Relaxed crystal structures

BaVO3 (Pm-3m), relaxed in r2SCAN:
{"group": "Pm-3m", "cell": {"a": 3.935}, "sites": [["Ba", "1a", 0, 0, 0], ["V", "1b", 0.5, 0.5, 0.5], ["O", "3c", 0, 0.5, 0.5]]}

BaVO3 (P63/mmc), relaxed in r2SCAN:
{"group": "P6_3/mmc", "cell": {"a": 5.663, "c": 13.714}, "sites": [["Ba", "2b", 0, 0, 0.25], ["Ba", "4f", "1/3", "2/3", 0.0962], ["V", "2a", 0, 0, 0], ["V", "4f", "1/3", "2/3", 0.8482], ["O", "6h", 0.5198, 0.0396, 0.25], ["O", "12k", 0.8298, 0.6596, 0.0818]]}

BaVO3 (P63/mmc), relaxed in r2SCAN:
{"group": "P6_3/mmc", "cell": {"a": 5.674, "c": 9.297}, "sites": [["Ba", "2a", 0, 0, 0], ["Ba", "2c", "1/3", "2/3", 0.25], ["V", "4f", "1/3", "2/3", 0.6112], ["O", "6g", 0.5, 0, 0], ["O", "6h", 0.8144, 0.6288, 0.25]]}

BaCrO3 (Pm-3m), relaxed in r2SCAN:
{"group": "Pm-3m", "cell": {"a": 3.913}, "sites": [["Ba", "1a", 0, 0, 0], ["Cr", "1b", 0.5, 0.5, 0.5], ["O", "3c", 0, 0.5, 0.5]]}

BaVO3 (R-3m), relaxed in r2SCAN:
{"group": "R-3m", "cell": {"a": 5.724, "c": 20.948}, "sites": [["Ba", "3a", 0, 0, 0], ["Ba", "6c", 0, 0, 0.2139], ["V", "3b", 0, 0, 0.5], ["V", "6c", 0, 0, 0.3786], ["O", "9e", 0.5, 0, 0], ["O", "18h", 0.1492, 0.8508, 0.5569]]}

La2Nb2O7 (Fd-3m), relaxed in r2SCAN:
{"group": "Fd-3m", "origin": 2, "cell": {"a": 10.666}, "sites": [["La", "16d", 0.5, 0.5, 0.5], ["Nb", "16c", 0, 0, 0], ["O", "48f", 0.3329, 0.125, 0.125], ["O", "8b", 0.375, 0.375, 0.375]]}

BaLaNb2O7 (Imma), relaxed in r2SCAN:
{"group": "Imma", "cell": {"a": 7.588, "b": 7.654, "c": 10.87}, "sites": [["La", "4b", 0, 0, 0.5], ["Ba", "4d", 0.25, 0.25, 0.75], ["Nb", "4a", 0, 0, 0], ["Nb", "4c", 0.25, 0.25, 0.25], ["O", "4e", 0, 0.25, 0.6047], ["O", "4e", 0, 0.25, 0.3203], ["O", "4e", 0, 0.25, 0.9401], ["O", "16j", 0.1939, 0.0621, 0.1233]]}

BaVO3 (P63/mmc), relaxed in r2SCAN:
{"group": "P6_3/mmc", "cell": {"a": 5.754, "c": 18.484}, "sites": [["Ba", "2a", 0, 0, 0], ["Ba", "2b", 0, 0, 0.25], ["Ba", "4f", "1/3", "2/3", 0.8664], ["V", "4f", "1/3", "2/3", 0.0513], ["V", "4f", "1/3", "2/3", 0.1851], ["O", "6g", 0.5, 0, 0], ["O", "12k", 0.1829, 0.3658, 0.1238], ["O", "6h", 0.4869, 0.9738, 0.25]]}

Ba2RuNbO6 (I41/amd), relaxed in r2SCAN:
{"group": "I4_1/amd", "origin": 1, "cell": {"a": 8.099, "c": 16.324}, "sites": [["Ba", "16g", 0.2397, 0.2397, 0], ["Ru", "8e", 0, 0, 0.1272], ["Nb", "8e", 0, 0, 0.3749], ["O", "4a", 0, 0, 0], ["O", "4b", 0, 0, 0.5], ["O", "8c", 0, 0.25, 0.125], ["O", "8d", 0, 0.25, 0.625], ["O", "8e", 0, 0, 0.2545], ["O", "16h", 0, 0.2571, 0.8728]]}
